Relaxed structures from a DFT study of an O vacancy near the interface of amorphous SiO2 on amorphous InGaZnO4

They can include metastable forms and reference structures, such as a clean host or a free molecule. Learned potentials proposed many of the starting structures, and made any amorphous part.

A periodic cell (Ga20In20O149Si35Zn20), relaxed in r2SCAN:
244
Lattice="11 0 0 0 11 0 0 0 26.3236" pbc="T T T"
Si 9.365 10.126 0.146
O 4.779 10.329 0.091
O 7.664 10.114 0.177
O 6.703 1.985 0.432
O 9.859 0.578 0.515
O 4.516 3.714 0.543
Zn 8.835 2.131 0.645
O 1.45 7.398 0.557
O 2.135 2.406 0.7
Zn 0.328 5.737 0.676
In 4.952 6.006 0.664
Ga 6.264 0.253 0.767
O 2.074 10.324 0.811
O 9.419 6.034 1.062
O 6.422 7.625 1.078
O 9.94 9.012 1.197
In 8.454 7.588 1.89
Ga 0.91 8.68 1.932
Zn 3.003 3.824 1.95
In 1.875 0.946 2.186
O 9.04 3.231 2.206
O 1.051 4.683 2.206
O 6.094 10.812 2.511
O 4.313 5.417 2.628
Zn 4.693 9.35 2.696
O 2.743 8.425 2.805
Ga 10.688 3.572 2.899
O 10.998 7.441 3.103
O 0.749 10.208 3.149
O 6.008 2.851 3.161
O 0.446 1.973 3.33
O 3.537 10.899 3.285
O 3.129 2.501 3.422
Zn 7.857 2.491 3.515
Ga 5.588 4.559 3.697
Zn 3.691 6.966 3.728
O 8.143 8.547 3.685
O 7.058 5.658 3.906
Zn 0.823 5.873 3.926
Zn 7.418 10.299 3.907
In 5.031 1.212 3.996
Ga 2.292 9.806 4.13
O 8.574 0.827 4.258
O 5.154 8.208 4.263
O 10.381 4.504 4.524
In 10.66 0.587 4.683
In 9.974 8.156 4.768
O 2.445 6.131 4.934
Zn 6.836 7.396 4.922
Ga 2.563 2.205 5.162
O 6.152 10.89 5.287
O 1.779 0.543 5.384
O 4.805 4.588 5.398
In 8.421 4.946 5.379
O 7.329 3.147 5.568
O 2.684 8.997 5.698
O 10.578 9.813 5.764
O 4.271 1.899 5.902
O 8.617 6.964 5.868
Zn 5.033 9.312 5.967
O 0.214 6.987 6.095
O 10.141 1.85 6.326
O 1.892 3.561 6.268
Ga 3.206 4.978 6.268
In 7.953 1.242 6.378
Zn 10.891 3.65 6.362
Ga 1.92 7.511 6.5
Ga 5.664 3.513 6.692
O 6.23 7.939 6.941
In 2.023 10.48 7.244
O 9.463 4.773 7.292
O 3.054 6.385 7.436
Ga 10.023 6.626 7.501
O 8.192 10.496 7.474
Ga 4.528 0.973 7.644
O 6.156 1.838 7.6
O 6.614 4.914 7.635
Zn 10.062 9.809 7.641
O 4.263 10.149 7.571
O 4.034 3.905 7.873
Ga 7.535 8.825 7.887
O 2.764 1.268 8.187
O 1.589 8.61 8.158
O 9.23 8.115 8.297
Zn 10.382 1.649 8.355
Ga 2.413 3.042 8.417
Zn 5.671 6.601 8.355
O 8.51 2.222 8.455
O 0.343 10.985 8.455
Ga 7.98 4.034 8.588
O 0.573 3.253 8.727
O 0.382 6.153 8.771
Ga 6.837 1.473 9.404
In 2.303 6.963 9.388
O 4.368 7.635 9.484
O 6.855 9.091 9.595
O 5.052 0.72 9.677
Ga 10.791 4.673 9.654
In 4.775 9.617 9.733
Zn 4.854 4.111 9.814
O 6.639 3.308 9.912
O 8.956 4.903 9.922
Zn 0.946 9.652 9.971
O 3.141 3.049 10.219
O 6.292 6.106 10.411
O 3.498 5.563 10.568
O 2.858 10.128 10.728
O 10.329 10.339 10.837
O 7.689 0.706 10.852
In 3.162 1.138 10.947
In 8.382 9.632 10.883
O 1.402 8.011 11.075
Ga 7.939 5.856 11.203
O 0.551 4.977 11.315
Ga 4.791 6.739 11.305
O 9.788 2.533 11.402
Zn 2.382 4.274 11.516
O 8.981 7.306 11.648
Ga 10.592 0.908 11.802
In 7.755 2.683 11.792
O 1.29 1.61 11.942
O 4.771 8.508 12.032
O 5.729 2.524 12.339
In 0.153 6.915 12.333
Zn 10.59 3.846 12.606
O 7.626 4.661 12.577
In 2.708 8.945 12.714
O 7.588 9.48 12.805
O 3.62 1.123 13.033
O 4.585 5.732 13.067
O 9.94 0.072 13.384
O 2.47 4.18 13.447
O 2.201 6.879 13.379
Si 5.123 1.547 13.52
Zn 8.524 7.904 13.535
Ga 5.769 9.208 13.511
O 5.945 0.143 13.635
O 10.259 5.51 13.639
Zn 7.923 0.227 13.654
O 10.419 8.405 13.674
O 1.381 10.179 13.748
In 5.972 4.231 13.884
Si 3.13 5.636 13.883
In 1.917 2.038 13.967
O 8.229 2.114 13.989
O 10.871 2.692 14.133
Si 10.842 9.902 14.124
O 6.657 7.769 14.389
O 4.093 9.228 14.503
O 5.112 2.541 14.77
Si 9.475 2.555 14.959
Si 9.771 5.464 15.179
O 8.665 6.659 15.395
O 9.1 4.036 15.52
O 6.366 5.312 15.527
O 3.432 5.661 15.475
Si 7.013 6.743 15.61
O 10.363 10.04 15.684
O 2.136 2.045 15.946
O 0.042 5.7 16.135
Si 4.069 9.716 16.066
O 9.723 1.558 16.204
O 5.388 10.632 16.255
O 2.754 10.54 16.491
O 7.903 10.773 16.496
Si 9.509 0.017 16.645
Si 3.605 5.138 17.003
O 6.667 7.421 17.034
Si 2.489 1.031 17.117
O 4.412 3.763 17.06
O 4.241 8.495 17.101
Si 6.512 0.209 17.239
O 6.329 1.811 17.4
O 2.108 4.972 17.625
Si 0.589 5.523 17.631
Si 4.976 2.551 17.936
Si 5.278 7.521 17.866
O 3.802 1.438 17.999
O 4.466 6.135 17.958
O 1.282 0.974 18.193
O 9.959 10.765 18.169
O 0.566 7.007 18.291
O 10.615 4.546 18.489
O 6.426 10.557 18.721
Si 10.947 0.722 19.031
O 10.084 2.07 19.287
O 5.754 8.085 19.322
O 5.355 3.117 19.418
O 2.606 8.076 19.64
Si 1.138 7.389 19.737
Si 10.364 3.578 19.759
Si 5.866 9.612 19.895
O 0.332 0.053 20.445
O 3.139 4.106 20.419
O 4.346 9.939 20.367
O 0.161 8.429 20.5
O 1.273 6.04 20.606
O 0.681 3.503 20.686
Si 4.712 3.883 20.668
O 9.14 4.122 20.695
O 5.325 5.37 20.912
Si 3.34 8.796 20.9
Si 1.772 4.595 21.096
O 6.755 9.804 21.228
Si 0.628 9.748 21.331
O 2.188 9.562 21.741
O 4.055 7.632 21.791
O 4.92 3.028 22.027
Si 5.034 6.39 22.132
Si 8.823 3.998 22.276
O 7.501 3.116 22.525
O 6.475 6.977 22.533
O 1.923 4.713 22.694
O 10.844 9.873 22.72
Si 6.776 10.426 22.738
O 6.089 0.883 22.828
O 8.905 8.107 22.843
Si 6.087 2.479 22.999
O 10.125 3.419 23.038
O 8.58 5.457 22.994
O 8.348 10.664 23.092
Si 7.906 6.913 23.242
O 4.38 5.518 23.372
Si 9.453 9.537 23.417
O 6.084 9.439 23.803
Si 2.94 4.939 23.909
O 5.763 2.904 24.529
Si 10.503 3.409 24.619
O 2.956 3.519 24.704
O 0.665 2.305 24.841
O 2.396 6.173 24.837
O 7.694 6.984 24.862
O 9.705 9.498 25.007
O 2.9 0.76 25.105
O 9.046 3.133 25.344
O 10.816 4.889 25.253
O 3.055 8.838 25.263
Si 2.195 2.239 25.407
In 6.414 8.607 25.581
In 8.599 5.215 25.718
Si 2.764 7.346 25.895
Si 3.172 10.359 25.945
Si 5.869 3.279 26.111
O 6.681 4.697 26.303

A periodic cell (Ga20In20O149Si35Zn20, charge +1, net moment 1 μB), relaxed in r2SCAN:
244
Lattice="11 0 0 0 11 0 0 0 26.3236" pbc="T T T"
O 7.665 10.052 0.107
Si 9.348 10.068 0.133
O 6.816 1.925 0.371
O 1.203 7.527 0.433
O 9.862 0.513 0.493
O 4.654 3.637 0.546
Zn 8.914 2.116 0.635
Ga 6.313 0.214 0.704
O 2.15 2.521 0.726
Zn 0.298 5.639 0.684
In 5.219 5.808 0.73
O 2.179 10.496 0.752
O 9.403 5.998 0.974
O 6.463 7.525 1.063
O 9.837 8.97 1.249
Zn 3.002 3.825 1.995
In 8.465 7.43 2.041
Ga 0.579 8.601 2.074
In 1.861 0.954 2.179
O 9.039 3.184 2.228
O 1.012 4.731 2.257
O 6.193 10.914 2.472
O 4.275 5.341 2.598
Ga 10.668 3.579 2.936
O 2.259 8.215 2.891
Zn 5.043 9.457 3.109
O 0.657 10.243 3.129
O 5.989 2.85 3.185
O 10.593 7.345 3.158
O 3.528 10.747 3.22
O 0.451 1.987 3.339
O 3.125 2.428 3.429
Zn 7.832 2.472 3.524
Zn 3.504 6.901 3.589
Ga 5.58 4.554 3.731
O 8.005 8.539 3.75
In 4.956 1.204 3.944
O 7.073 5.646 3.861
Zn 0.674 5.92 4.027
Zn 7.443 10.347 4.01
Ga 2.228 9.721 4.061
O 5.011 7.957 4.239
O 8.553 0.852 4.381
O 10.327 4.474 4.571
In 10.68 0.596 4.701
O 2.364 6.094 4.933
In 9.812 8.207 4.904
Zn 6.739 7.345 4.971
O 5.813 10.588 5.049
Ga 2.572 2.19 5.205
O 1.801 0.529 5.362
O 4.803 4.612 5.413
In 8.385 4.941 5.425
O 7.309 3.145 5.59
O 2.681 8.977 5.676
O 10.677 9.806 5.786
O 4.316 1.917 5.902
O 8.514 6.946 5.946
Zn 4.819 9.152 6.019
O 0.146 6.982 6.095
O 1.901 3.561 6.274
Ga 3.189 4.995 6.26
O 10.227 1.851 6.38
Zn 10.908 3.676 6.414
In 8.097 1.367 6.503
Ga 1.866 7.509 6.494
Ga 5.633 3.479 6.704
O 6.152 7.911 6.951
O 8.185 10.409 7.19
In 1.982 10.472 7.23
O 9.454 4.771 7.322
O 3.014 6.39 7.428
Ga 4.513 0.941 7.646
O 6.176 1.767 7.61
O 6.612 4.889 7.634
Ga 9.996 6.624 7.554
O 4.204 10.127 7.621
Zn 10.042 9.819 7.653
Ga 7.487 8.832 7.84
O 4.041 3.908 7.881
O 2.738 1.283 8.117
O 1.548 8.602 8.136
O 9.19 8.135 8.298
Ga 2.423 3.046 8.426
Zn 5.669 6.572 8.383
Zn 10.434 1.671 8.452
O 8.538 2.228 8.494
O 0.323 10.975 8.486
Ga 7.965 4.038 8.626
O 0.583 3.284 8.738
O 0.364 6.167 8.792
In 2.295 6.975 9.389
Ga 6.755 1.478 9.455
O 4.358 7.63 9.489
O 6.848 9.2 9.54
O 4.987 0.736 9.694
Ga 10.786 4.686 9.681
Zn 4.832 4.108 9.835
In 4.747 9.616 9.76
O 6.62 3.313 9.919
O 8.951 4.911 9.943
Zn 0.925 9.658 10.003
O 3.125 3.038 10.225
O 6.302 6.136 10.412
O 3.498 5.556 10.565
O 2.833 10.131 10.746
O 7.663 0.713 10.849
In 8.36 9.641 10.899
O 10.309 10.353 10.864
In 3.14 1.139 10.992
O 1.392 8.009 11.074
Ga 7.937 5.866 11.227
O 0.551 4.984 11.333
Ga 4.786 6.739 11.311
O 9.784 2.528 11.411
Zn 2.378 4.274 11.525
O 8.973 7.325 11.655
In 7.756 2.666 11.828
Ga 10.585 0.908 11.851
O 1.28 1.624 11.973
O 4.777 8.522 12.018
O 5.719 2.519 12.34
In 0.151 6.925 12.351
Zn 10.584 3.85 12.616
O 7.615 4.656 12.581
In 2.708 8.947 12.725
O 7.59 9.495 12.825
O 3.612 1.123 13.062
O 4.585 5.742 13.062
O 9.933 0.072 13.427
O 2.202 6.883 13.379
Si 5.121 1.55 13.532
O 2.475 4.185 13.454
Zn 8.526 7.916 13.55
Ga 5.77 9.212 13.513
O 5.944 0.148 13.649
O 10.245 5.517 13.641
O 10.421 8.408 13.699
O 1.382 10.182 13.744
Zn 7.921 0.215 13.759
In 5.967 4.238 13.895
Si 3.133 5.643 13.886
In 1.917 2.057 14.001
O 8.231 2.121 14.012
O 10.87 2.704 14.142
Si 10.853 9.903 14.15
O 6.65 7.761 14.378
O 4.093 9.223 14.494
O 5.11 2.549 14.776
Si 9.479 2.571 14.979
Si 9.772 5.479 15.188
O 8.664 6.672 15.4
O 9.107 4.052 15.539
O 6.37 5.314 15.536
O 3.444 5.666 15.474
Si 7.011 6.748 15.61
O 10.408 10.049 15.719
O 2.11 2.048 15.982
O 0.051 5.726 16.13
Si 4.072 9.707 16.06
O 9.742 1.574 16.22
O 5.405 10.6 16.25
O 7.925 10.782 16.434
O 2.765 10.544 16.476
Si 9.53 0.031 16.652
Si 3.615 5.135 17.001
O 6.663 7.435 17.027
Si 2.492 1.02 17.132
O 4.417 3.757 17.054
O 4.227 8.479 17.088
Si 6.537 0.199 17.21
O 6.34 1.798 17.366
O 2.115 4.97 17.618
Si 0.609 5.554 17.623
Si 4.992 2.539 17.914
Si 5.273 7.521 17.859
O 3.818 1.427 17.994
O 4.472 6.129 17.961
O 1.302 0.923 18.226
O 9.933 10.796 18.191
O 0.623 7.046 18.268
O 10.622 4.603 18.498
O 6.501 10.545 18.692
Si 10.947 0.732 19.05
O 10.129 2.11 19.285
O 5.752 8.091 19.312
O 5.392 3.103 19.393
O 2.661 8.167 19.598
Si 1.217 7.433 19.703
Si 10.38 3.621 19.756
Si 5.93 9.616 19.873
O 3.152 4.01 20.416
O 4.427 9.997 20.37
O 0.292 0.067 20.48
O 0.226 8.434 20.501
Si 4.735 3.856 20.64
O 1.42 6.08 20.555
O 0.679 3.579 20.708
O 9.143 4.142 20.695
O 5.281 5.372 20.861
Si 3.394 8.866 20.869
Si 1.826 4.621 21.072
O 6.847 9.77 21.194
Si 0.663 9.761 21.335
O 2.238 9.622 21.717
O 4.093 7.682 21.758
O 4.99 3.022 22.004
Si 5.073 6.432 22.056
Si 8.863 3.969 22.273
O 6.556 6.965 22.373
O 7.572 3.051 22.533
O 1.995 4.791 22.676
Si 6.827 10.366 22.714
O 6.139 0.825 22.78
O 8.988 8.049 22.833
O 10.91 9.827 22.752
Si 6.14 2.419 22.957
O 10.188 3.424 23.018
O 8.591 5.411 23.042
O 8.391 10.596 23.127
Si 7.923 6.9 23.185
O 4.453 5.611 23.36
Si 9.51 9.48 23.431
O 6.116 9.357 23.745
Si 3.005 5.069 23.876
O 5.786 2.824 24.487
Si 10.607 3.434 24.586
O 0.797 2.365 24.798
O 3.006 3.742 24.797
O 2.46 6.379 24.753
O 7.647 6.965 24.794
O 9.77 9.405 25.027
O 3.072 0.97 25.091
O 2.93 9.051 25.129
O 10.928 4.936 25.182
Si 2.295 2.394 25.434
O 9.189 3.144 25.359
In 8.67 5.234 25.572
Si 2.296 7.68 25.624
In 6.407 8.555 25.559
Si 3.252 10.546 25.9
Si 5.973 3.19 26.051
O 6.818 4.589 26.221
O 4.854 10.335 26.264

A periodic cell (Ga20In20O149Si35Zn20, charge +1, net moment 1 μB), relaxed in r2SCAN:
244
Lattice="11 0 0 0 11 0 0 0 26.3236" pbc="T T T"
Si 9.411 10.134 0.08
O 7.723 10.004 0.217
O 9.898 0.593 0.397
O 6.826 1.873 0.404
O 1.374 7.536 0.499
Zn 8.911 2.163 0.579
O 4.819 3.758 0.622
Zn 0.404 5.746 0.6
O 2.24 2.545 0.705
Ga 6.327 0.165 0.763
O 2.354 10.524 0.834
O 9.49 6.057 0.882
O 6.526 7.506 1.019
O 10.046 9.072 1.153
In 5.814 5.583 1.339
In 8.633 7.631 1.761
Zn 2.881 3.919 1.98
Ga 0.8 8.663 2.006
In 1.903 1.028 2.192
O 8.972 3.233 2.174
O 0.948 4.727 2.21
O 5.95 10.714 2.475
O 4.104 5.341 2.666
Zn 4.472 9.351 2.692
Ga 10.605 3.58 2.882
O 2.576 8.424 2.853
O 10.807 7.432 3.111
O 0.687 10.264 3.096
O 5.867 2.707 3.173
O 0.383 1.982 3.282
Zn 7.751 2.492 3.423
O 6.73 5.476 3.392
O 3.436 10.893 3.41
O 3.055 2.552 3.476
O 8.06 8.566 3.487
Zn 3.501 6.929 3.733
Ga 5.282 4.326 3.789
Zn 7.35 10.29 3.836
Zn 0.662 5.874 3.95
In 4.979 1.095 4.091
O 8.461 0.844 4.206
O 4.998 8.155 4.225
Ga 2.13 9.846 4.202
Zn 6.679 7.281 4.393
O 10.265 4.476 4.521
In 10.553 0.593 4.62
In 9.736 8.096 4.805
O 2.282 6.095 4.969
Ga 2.479 2.166 5.197
O 6.142 10.794 5.311
O 1.644 0.521 5.421
In 8.306 4.87 5.388
O 7.184 3.153 5.525
O 4.704 4.599 5.487
O 8.207 6.861 5.496
O 2.517 8.957 5.722
O 10.37 9.801 5.668
O 4.183 1.85 5.935
Zn 5.043 9.2 6.018
O 0.012 6.961 6.125
O 10.025 1.837 6.289
O 1.794 3.52 6.302
Ga 3.071 4.956 6.326
In 7.868 1.217 6.355
Zn 10.8 3.624 6.371
Ga 1.751 7.48 6.519
Ga 5.566 3.51 6.783
O 6.141 7.954 7.092
O 9.382 4.795 7.272
In 1.984 10.435 7.294
O 2.894 6.37 7.456
O 8.132 10.524 7.548
O 6.094 1.822 7.593
Zn 9.999 9.781 7.582
O 4.19 10.111 7.568
Ga 4.471 0.93 7.69
O 6.56 4.891 7.661
Ga 10.054 6.537 7.675
O 3.941 3.889 7.905
Ga 7.456 8.854 7.951
O 9.149 8.057 8.147
O 2.704 1.231 8.227
O 1.452 8.562 8.186
Zn 10.294 1.6 8.338
O 8.45 2.235 8.445
Zn 5.69 6.598 8.437
O 0.26 10.946 8.426
Ga 2.338 2.998 8.464
Ga 7.918 4.034 8.63
O 0.492 3.191 8.756
O 0.37 6.051 8.872
Ga 6.802 1.472 9.405
In 2.274 6.95 9.431
O 4.316 7.618 9.524
O 5.022 0.697 9.671
O 6.852 9.099 9.689
Ga 10.752 4.563 9.77
In 4.756 9.591 9.782
O 6.584 3.302 9.927
Zn 4.794 4.083 9.872
O 8.925 4.926 9.922
Zn 0.879 9.641 10
O 3.084 3.025 10.248
O 6.286 6.128 10.436
O 3.487 5.535 10.602
O 2.817 10.116 10.731
O 7.655 0.74 10.86
O 10.303 10.388 10.868
In 3.108 1.118 10.983
In 8.348 9.707 10.979
O 1.367 8.008 11.095
Ga 7.926 5.868 11.242
Ga 4.773 6.731 11.34
O 9.763 2.571 11.424
O 0.535 4.958 11.385
Zn 2.365 4.256 11.567
O 8.975 7.312 11.684
In 7.723 2.664 11.838
Ga 10.569 0.945 11.858
O 1.265 1.643 11.984
O 4.769 8.526 12.033
O 5.691 2.543 12.354
In 0.14 6.924 12.376
O 7.615 4.653 12.594
Zn 10.541 3.867 12.676
In 2.7 8.949 12.734
O 7.606 9.515 12.906
O 3.595 1.12 13.053
O 4.584 5.744 13.084
O 9.921 0.093 13.432
O 2.201 6.886 13.393
Si 5.098 1.554 13.533
O 2.475 4.188 13.491
Ga 5.768 9.213 13.527
O 5.931 0.16 13.64
Zn 8.528 7.908 13.574
O 10.239 5.538 13.681
O 10.421 8.428 13.711
O 1.38 10.205 13.739
Zn 7.905 0.229 13.878
In 5.96 4.232 13.916
Si 3.133 5.649 13.908
In 1.909 2.055 14.01
O 8.219 2.144 14.053
Si 10.851 9.927 14.149
O 10.861 2.709 14.171
O 6.628 7.73 14.367
O 4.09 9.224 14.502
O 5.084 2.542 14.786
Si 9.473 2.596 15.014
Si 9.774 5.506 15.229
O 8.66 6.695 15.425
O 3.456 5.685 15.492
O 9.116 4.076 15.581
O 6.387 5.298 15.556
Si 7.002 6.745 15.615
O 10.427 10.083 15.725
O 2.115 2.067 15.988
Si 4.074 9.716 16.064
O 0.057 5.765 16.159
O 5.416 10.604 16.238
O 9.746 1.603 16.256
O 7.936 10.81 16.387
O 2.772 10.563 16.469
Si 9.542 0.054 16.659
Si 3.626 5.144 17.015
O 6.652 7.449 17.021
Si 2.498 1.034 17.134
O 4.434 3.77 17.066
O 4.225 8.499 17.102
Si 6.549 0.213 17.189
O 6.346 1.808 17.359
O 2.128 4.966 17.626
Si 0.631 5.571 17.644
Si 5.002 2.547 17.923
Si 5.272 7.537 17.867
O 3.825 1.438 17.997
O 4.474 6.145 17.974
O 1.303 0.924 18.218
O 9.921 10.818 18.204
O 0.667 7.056 18.299
O 10.642 4.62 18.51
O 6.544 10.546 18.662
Si 10.955 0.745 19.057
O 10.16 2.132 19.306
O 5.773 8.108 19.31
O 5.409 3.101 19.403
O 2.71 8.186 19.604
Si 1.273 7.442 19.729
Si 10.415 3.644 19.773
Si 5.962 9.638 19.853
O 4.463 10.036 20.344
O 0.312 0.076 20.477
O 3.177 3.989 20.455
O 0.28 8.444 20.521
O 1.494 6.097 20.586
O 0.708 3.617 20.731
Si 4.766 3.87 20.651
O 9.169 4.171 20.698
O 5.287 5.398 20.832
Si 3.442 8.902 20.866
Si 1.871 4.635 21.122
O 6.882 9.804 21.165
Si 0.714 9.782 21.338
O 2.292 9.672 21.704
O 4.155 7.729 21.756
O 5.058 3.063 22.024
Si 5.111 6.456 22.038
Si 8.918 3.991 22.278
O 6.612 6.966 22.323
O 7.634 3.073 22.561
O 2.058 4.811 22.723
Si 6.884 10.404 22.681
O 6.179 0.854 22.786
O 9.018 8.079 22.791
O 10.965 9.85 22.753
Si 6.198 2.447 22.974
O 10.26 3.447 22.989
O 8.456 10.652 23.037
O 8.653 5.439 23.055
Si 7.959 6.933 23.163
O 4.516 5.645 23.347
Si 9.541 9.514 23.377
O 6.221 9.373 23.719
Si 3.086 5.1 23.922
O 5.859 2.845 24.513
Si 10.701 3.437 24.552
O 0.895 2.376 24.761
O 3.134 3.727 24.792
O 7.674 6.988 24.771
O 2.57 6.352 24.856
O 9.731 9.442 24.976
O 3.139 0.968 25.09
O 0.017 4.94 25.142
O 2.909 9.097 25.103
O 9.279 3.148 25.308
Si 2.385 2.405 25.409
In 8.787 5.256 25.469
In 6.39 8.554 25.535
Si 2.651 7.647 25.81
Si 3.304 10.529 25.867
Si 6.059 3.2 26.073
O 4.922 10.287 26.216
O 7.039 4.508 26.269

A periodic cell (Ga20In20O149Si35Zn20, charge +2), relaxed in r2SCAN:
244
Lattice="11 0 0 0 11 0 0 0 26.3236" pbc="T T T"
Si 9.423 10.126 0.079
O 7.734 9.992 0.212
O 9.913 0.586 0.369
O 6.859 1.838 0.359
O 1.25 7.567 0.412
Zn 8.932 2.16 0.593
O 4.862 3.711 0.602
O 2.246 2.585 0.729
Zn 0.315 5.663 0.672
Ga 6.327 0.152 0.761
O 2.318 10.564 0.8
O 9.427 6.073 0.855
O 6.45 7.473 0.947
O 10.021 9.068 1.174
In 5.866 5.499 1.337
In 8.584 7.627 1.773
Zn 2.802 3.937 2.059
Ga 0.729 8.664 2.071
In 1.882 1.04 2.203
O 8.935 3.219 2.192
O 0.891 4.724 2.263
O 5.952 10.705 2.467
O 4.082 5.328 2.624
Zn 4.49 9.347 2.731
O 2.526 8.403 2.799
Ga 10.551 3.563 2.942
O 10.749 7.407 3.122
O 0.672 10.272 3.108
O 5.841 2.695 3.167
O 0.344 1.964 3.282
O 6.698 5.465 3.354
O 3.423 10.882 3.378
O 3.02 2.543 3.501
Zn 7.727 2.488 3.471
O 8.017 8.556 3.489
Zn 3.455 6.91 3.7
Ga 5.25 4.315 3.777
Zn 7.327 10.286 3.867
In 4.96 1.086 4.098
Zn 0.586 5.867 4.056
O 8.446 0.826 4.243
O 4.96 8.113 4.202
Ga 2.122 9.853 4.207
Zn 6.639 7.249 4.391
In 10.543 0.582 4.65
O 10.219 4.449 4.573
In 9.688 8.089 4.833
O 2.273 6.076 4.96
Ga 2.478 2.16 5.237
O 6.076 10.747 5.299
O 1.654 0.506 5.423
O 7.174 3.117 5.511
O 4.704 4.597 5.481
In 8.266 4.851 5.503
O 8.168 6.84 5.48
O 2.549 8.941 5.701
O 10.423 9.766 5.667
O 4.195 1.859 5.945
Zn 4.999 9.168 6.031
O 0.009 6.931 6.106
O 10.036 1.817 6.32
O 1.794 3.523 6.319
Ga 3.076 4.958 6.332
In 7.883 1.222 6.395
Zn 10.803 3.604 6.427
Ga 1.752 7.479 6.51
Ga 5.544 3.48 6.783
O 6.13 7.935 7.086
O 9.401 4.785 7.312
In 1.985 10.419 7.305
O 2.905 6.379 7.447
O 8.155 10.48 7.488
O 6.094 1.799 7.607
O 6.593 4.865 7.615
Zn 10.018 9.754 7.587
O 4.174 10.096 7.59
Ga 4.468 0.911 7.712
Ga 10.081 6.527 7.693
O 3.946 3.893 7.909
Ga 7.451 8.839 7.941
O 9.147 8.034 8.122
O 2.697 1.235 8.202
O 1.425 8.541 8.153
Zn 10.292 1.577 8.386
Zn 5.691 6.588 8.439
O 0.264 10.927 8.443
O 8.445 2.22 8.461
Ga 2.337 2.997 8.474
Ga 7.909 4.02 8.663
O 0.486 3.179 8.762
O 0.391 6.027 8.877
Ga 6.776 1.476 9.437
In 2.275 6.954 9.428
O 4.314 7.617 9.524
O 5.004 0.696 9.686
O 6.859 9.118 9.677
Ga 10.749 4.549 9.785
In 4.758 9.586 9.814
O 6.571 3.308 9.931
Zn 4.782 4.082 9.894
O 8.924 4.924 9.936
Zn 0.872 9.656 10.031
O 3.077 3.019 10.251
O 6.286 6.128 10.422
O 3.485 5.531 10.602
O 2.809 10.118 10.739
O 7.642 0.745 10.876
O 10.292 10.411 10.877
In 3.1 1.119 11.01
In 8.344 9.713 10.994
O 1.359 8.01 11.085
Ga 7.923 5.874 11.248
Ga 4.773 6.73 11.338
O 9.76 2.578 11.429
O 0.534 4.96 11.393
Zn 2.36 4.256 11.574
O 8.968 7.323 11.682
Ga 10.568 0.955 11.885
In 7.725 2.66 11.87
O 1.263 1.658 12.001
O 4.777 8.533 12.024
O 5.684 2.546 12.356
In 0.137 6.93 12.377
O 7.603 4.658 12.596
Zn 10.54 3.873 12.686
In 2.702 8.949 12.741
O 7.609 9.521 12.921
O 3.592 1.122 13.071
O 4.585 5.752 13.081
O 2.2 6.892 13.386
O 9.92 0.097 13.45
Si 5.098 1.557 13.539
O 2.479 4.195 13.497
Ga 5.774 9.215 13.528
O 5.934 0.165 13.644
Zn 8.53 7.91 13.582
O 10.23 5.545 13.681
O 10.422 8.432 13.713
O 1.381 10.207 13.732
Zn 7.905 0.226 13.918
In 5.954 4.241 13.924
Si 3.134 5.658 13.907
In 1.913 2.07 14.03
O 8.222 2.15 14.068
O 10.861 2.714 14.177
Si 10.856 9.928 14.156
O 6.625 7.724 14.362
O 4.095 9.221 14.496
O 5.085 2.547 14.791
Si 9.477 2.603 15.027
Si 9.775 5.515 15.232
O 8.66 6.703 15.429
O 3.461 5.699 15.49
O 9.125 4.084 15.594
O 6.389 5.3 15.566
Si 7.002 6.749 15.616
O 10.448 10.084 15.736
O 2.1 2.075 16.011
Si 4.08 9.716 16.058
O 0.064 5.784 16.153
O 5.431 10.591 16.233
O 9.756 1.608 16.265
O 7.951 10.81 16.371
O 2.784 10.572 16.456
Si 9.557 0.056 16.662
Si 3.632 5.15 17.01
O 6.653 7.461 17.019
Si 2.508 1.033 17.14
O 4.435 3.774 17.055
O 4.22 8.5 17.1
Si 6.563 0.212 17.175
O 6.359 1.807 17.338
O 2.134 4.974 17.623
Si 0.642 5.588 17.635
Si 5.016 2.55 17.901
Si 5.272 7.541 17.861
O 3.842 1.439 17.991
O 4.479 6.147 17.976
O 1.33 0.893 18.242
O 9.927 10.822 18.21
O 0.687 7.072 18.294
O 10.651 4.642 18.507
O 6.569 10.552 18.652
Si 10.968 0.741 19.061
O 10.191 2.14 19.297
O 5.771 8.115 19.307
O 5.435 3.111 19.378
O 2.73 8.223 19.594
Si 1.302 7.462 19.717
Si 10.434 3.653 19.757
Si 5.989 9.642 19.84
O 4.501 10.058 20.358
O 0.301 0.082 20.498
O 3.2 3.983 20.451
O 0.308 8.448 20.531
Si 4.792 3.879 20.622
O 1.545 6.12 20.576
O 0.723 3.643 20.726
O 9.187 4.161 20.692
O 5.297 5.415 20.806
Si 3.468 8.928 20.856
Si 1.897 4.649 21.097
O 6.926 9.788 21.147
Si 0.736 9.79 21.34
O 2.316 9.687 21.709
O 4.167 7.745 21.753
O 5.103 3.086 21.999
Si 5.137 6.478 22.002
Si 8.952 3.982 22.269
O 6.641 6.982 22.283
O 7.68 3.058 22.581
O 6.206 0.85 22.73
O 2.084 4.833 22.71
Si 6.908 10.401 22.653
O 9.057 8.076 22.771
O 0.008 9.832 22.778
Si 6.227 2.439 22.943
O 10.298 3.47 23
O 8.676 5.437 23.035
Si 7.988 6.933 23.118
O 8.475 10.64 23.053
O 4.556 5.67 23.333
Si 9.568 9.507 23.376
O 6.214 9.388 23.697
Si 3.129 5.12 23.881
O 5.857 2.809 24.48
Si 10.748 3.467 24.558
O 7.698 6.99 24.727
O 0.953 2.418 24.758
O 3.153 3.813 24.831
O 2.63 6.45 24.792
O 9.758 9.41 24.982
O 3.196 1.032 25.113
O 0.058 4.984 25.144
O 2.889 9.136 25.085
O 9.348 3.167 25.341
Si 2.425 2.465 25.439
In 8.789 5.256 25.422
Si 2.209 7.774 25.507
In 6.48 8.562 25.49
Si 3.317 10.592 25.885
Si 6.086 3.164 26.034
O 7.061 4.478 26.208
O 4.909 10.261 26.214
